Relaxed surfaces of SiF4 (I-43m)

Miller indices refer to the conventional cell with roughly a = 5.3 Å. A slab's termination, or an adsorbate's site, needn't be the most stable one. Unless it was free, the lattice is the bulk crystal's, which may come from another functional.

A (110) slab (16 F and 4 Si atoms), relaxed in r2SCAN+D4:
20
Lattice="4.5769 0 0 -1.5256 4.3151 0 0 0 27.4799" pbc="T T F"
F 2.537 3.588 6.836
F 1.559 0.011 8.112
F -0.51 1.473 8.112
Si 3.047 4.31 8.118
F 2.53 3.579 9.396
F 1.003 1.419 10.596
Si 1.523 2.154 11.87
F 3.084 2.155 11.87
F 1.004 3.626 11.87
F 1.003 1.419 13.145
F 2.529 3.576 14.335
F 4.055 1.469 15.61
F 0.033 4.312 15.61
Si 3.049 4.312 15.609
F 2.529 3.576 16.884
F 1.005 1.421 18.084
Si 1.522 2.152 19.362
F 3.084 2.168 19.368
F 1.016 3.631 19.368
F 1.011 1.43 20.644

A (321) slab (32 F and 8 Si atoms), relaxed in r2SCAN+D4 with the first 15 atoms held:
40
Lattice="4.5769 0 0 -1.5256 11.4167 0 0 0 26.0157" pbc="T T F"
F 2.531 0.519 11.097
F 2.531 3.022 11.579
F 0.035 1.631 12.061
Si 3.051 1.631 12.061
F 1.005 5.43 12.093
F 2.531 7.858 12.51
F 2.531 10.361 12.992
F 2.531 1.353 13.506
F 0.035 8.97 13.473
Si 3.051 8.97 13.473
F 4.057 3.78 13.922
F -0.52 6.283 14.404
Si 0 4.893 14.886
F 1.561 4.893 14.886
F 2.531 8.692 14.918
F 3.949 1.348 6.845
F 3.956 3.851 7.338
Si -0.107 2.457 7.808
F 1.457 2.459 7.778
F -0.533 8.673 8.252
F -0.537 11.174 8.734
Si -0.024 9.781 9.22
F 1.539 9.797 9.206
F 3.982 2.174 9.266
F 1.029 4.599 9.675
F 1.035 7.095 10.153
F 3.099 5.704 10.647
Si 1.537 5.703 10.653
F -0.532 9.505 10.67
F -0.482 11.104 15.356
F 1.036 2.201 15.839
Si 1.556 0.808 16.315
F 3.119 0.833 16.308
F -0.52 4.622 16.33
F 1.131 7.029 16.769
F 1.141 9.549 17.267
Si 1.656 8.147 17.721
F 3.22 8.148 17.7
F 1.057 0.539 17.766
F 1.182 7.862 19.177

A (211) slab (24 F and 6 Si atoms), relaxed in r2SCAN+D4 with the first 13 atoms held:
30
Lattice="4.5769 0 0 0 7.474 0 0 0 26.7152" pbc="T T F"
F 1.005 0 11.225
F 2.531 2.463 11.175
F 2.531 5.011 11.175
F 0.035 3.737 11.911
Si 3.051 3.737 11.911
F 4.057 1.274 13.333
F 4.057 6.2 13.333
F 2.531 3.737 13.383
Si 0 0 14.068
F 1.561 0 14.068
F 4.057 0 15.54
F 1.005 2.463 15.49
F 1.005 5.011 15.49
F 3.955 2.461 6.851
F 3.955 5.013 6.851
F 1.459 3.737 7.551
Si 4.473 3.737 7.581
F 1.018 1.271 9.007
F 1.018 6.203 9.007
F 3.985 3.737 9.065
F 3.089 0 9.742
Si 1.528 0 9.755
Si 1.522 3.737 16.23
F 3.084 3.737 16.22
F 2.637 1.284 17.672
F 1.005 3.737 17.7
F 2.637 6.19 17.672
F 0.143 0 18.372
Si 3.156 0 18.389
F 2.68 0 19.872

A (310) slab (28 F and 7 Si atoms), relaxed in r2SCAN+D4:
35
Lattice="5.2849 0 0 -2.6425 8.3562 0 0 0 26.0273" pbc="T T F"
F -0.954 3.029 6.835
F 0.816 4.72 7.508
Si -0.008 3.486 7.988
F 0.962 2.32 8.359
F -0.896 7.762 8.46
F 3.597 1.076 8.979
F -0.87 3.887 9.228
Si 0.003 8.352 9.587
F 1.77 4.411 10.221
F 0.878 7.21 10.198
F 1.757 0.639 10.698
F -1.753 6.163 10.793
Si 2.642 5.015 11.366
F 4.388 1.142 11.851
F 3.549 3.898 11.97
F 0.907 2.829 12.489
F 1.709 5.59 12.477
Si 0.001 1.671 13.014
F 0.907 0.513 13.538
F -0.934 6.109 13.55
F 0.906 7.801 14.057
F 4.388 2.201 14.176
Si 0 6.683 14.661
F 0.889 5.535 15.234
F 1.757 2.703 15.329
F 3.52 4.489 15.83
F -0.873 7.288 15.806
Si 2.645 3.347 16.44
F 1.773 7.812 16.799
F 3.597 2.267 17.048
F 1.746 3.937 17.567
F 0.962 1.022 17.668
Si 2.634 8.212 18.04
F -1.826 6.979 18.519
F 4.331 0.313 19.192

A (100) slab (24 F and 6 Si atoms), relaxed in r2SCAN+D4:
30
Lattice="5.2849 0 0 0 5.2849 0 0 0 28.7347" pbc="T T F"
F 4.387 0.898 6.809
F 0.898 4.387 6.809
Si 0 0 7.714
F 0.907 0.907 8.606
F 4.378 4.378 8.606
F 3.545 1.74 9.496
F 1.74 3.545 9.496
Si 2.642 2.642 10.395
F 1.74 1.74 11.294
F 3.545 3.545 11.294
F 4.384 0.901 12.144
F 0.901 4.384 12.144
Si 0 0 13.045
F 0.902 0.902 13.946
F 4.383 4.383 13.946
F 3.544 1.741 14.789
F 1.741 3.544 14.789
Si 2.642 2.642 15.69
F 1.741 1.741 16.59
F 3.544 3.544 16.59
F 4.382 0.903 17.441
F 0.903 4.382 17.441
Si 0 0 18.34
F 0.903 0.903 19.238
F 4.382 4.382 19.238
F 3.549 1.736 20.128
F 1.736 3.549 20.128
Si 2.642 2.642 21.021
F 1.745 1.745 21.926
F 3.54 3.54 21.926

A (111) slab (28 F and 7 Si atoms), relaxed in r2SCAN+D4 with the first 15 atoms held:
35
Lattice="7.474 0 0 3.737 6.4727 0 0 0 24.9549" pbc="T T F"
Si 0 0 10.432
F 7.474 4.315 10.467
F 2.463 1.422 11.437
F 5.011 1.422 11.437
F 3.737 3.629 11.437
F 0 0 11.992
Si 3.737 2.158 11.957
F 6.2 3.579 12.962
F 8.748 3.579 12.962
F 7.474 5.787 12.962
F 3.737 2.158 13.518
Si 7.474 4.315 13.483
F 7.474 1.472 14.488
F 5.011 5.737 14.488
F 9.937 5.737 14.488
F 2.465 1.423 6.835
F 5.009 1.423 6.835
F 3.737 3.626 6.835
Si 3.737 2.158 7.36
F 6.204 3.582 8.375
F 8.744 3.582 8.375
F 7.474 5.781 8.375
F 3.737 2.158 8.925
Si 7.474 4.315 8.906
F 7.474 1.466 9.896
F 5.007 5.74 9.896
F 9.941 5.74 9.896
Si 0 0 15.012
F 7.474 4.315 15.042
F 2.46 1.42 16.018
F 5.014 1.42 16.018
F 3.737 3.632 16.018
Si 3.737 2.158 16.527
F 0 0 16.57
F 3.737 2.158 18.084

A (411) slab (36 F and 9 Si atoms), relaxed in r2SCAN+D4 with the first 20 atoms held:
45
Lattice="7.474 0 0 -3.737 7.9274 0 0 0 25.8094" pbc="T T F"
F 2.463 4.704 10.597
F 5.011 4.704 10.597
F 3.737 7.306 10.626
Si 3.737 4.404 11.447
F 0 1.782 11.475
F 2.463 0.3 11.843
F 5.011 0.3 11.843
F 3.737 2.902 11.871
Si 3.737 0 12.692
F 3.737 5.305 12.721
F -1.274 3.824 13.088
F 1.274 3.824 13.088
F 0 6.425 13.117
Si 0 3.523 13.938
F 3.737 0.901 13.967
F -2.463 7.347 14.334
F 2.463 7.347 14.334
F 0 2.021 14.363
F 0 4.424 15.212
Si 3.737 7.047 15.184
F 2.467 2.285 6.868
F 5.007 2.285 6.868
Si 3.737 1.897 7.684
F 3.737 0.359 7.953
F -1.274 5.567 8.041
F 1.274 5.567 8.041
Si 0 5.294 8.896
F 3.737 2.678 9.038
F 1.27 1.162 9.34
F 6.204 1.162 9.34
F 0 3.794 9.34
Si 0 0.881 10.203
F 0 6.217 10.157
F 2.454 2.922 15.635
F 5.02 2.922 15.635
F 3.737 5.538 15.59
F 0 0.011 16.461
Si 3.737 2.639 16.477
F 3.737 1.14 16.921
F -1.281 6.384 16.874
F 1.281 6.384 16.874
F 3.737 3.538 17.75
Si 0 6.052 17.704
F 0 4.539 18.083
F 0 6.9 19.012
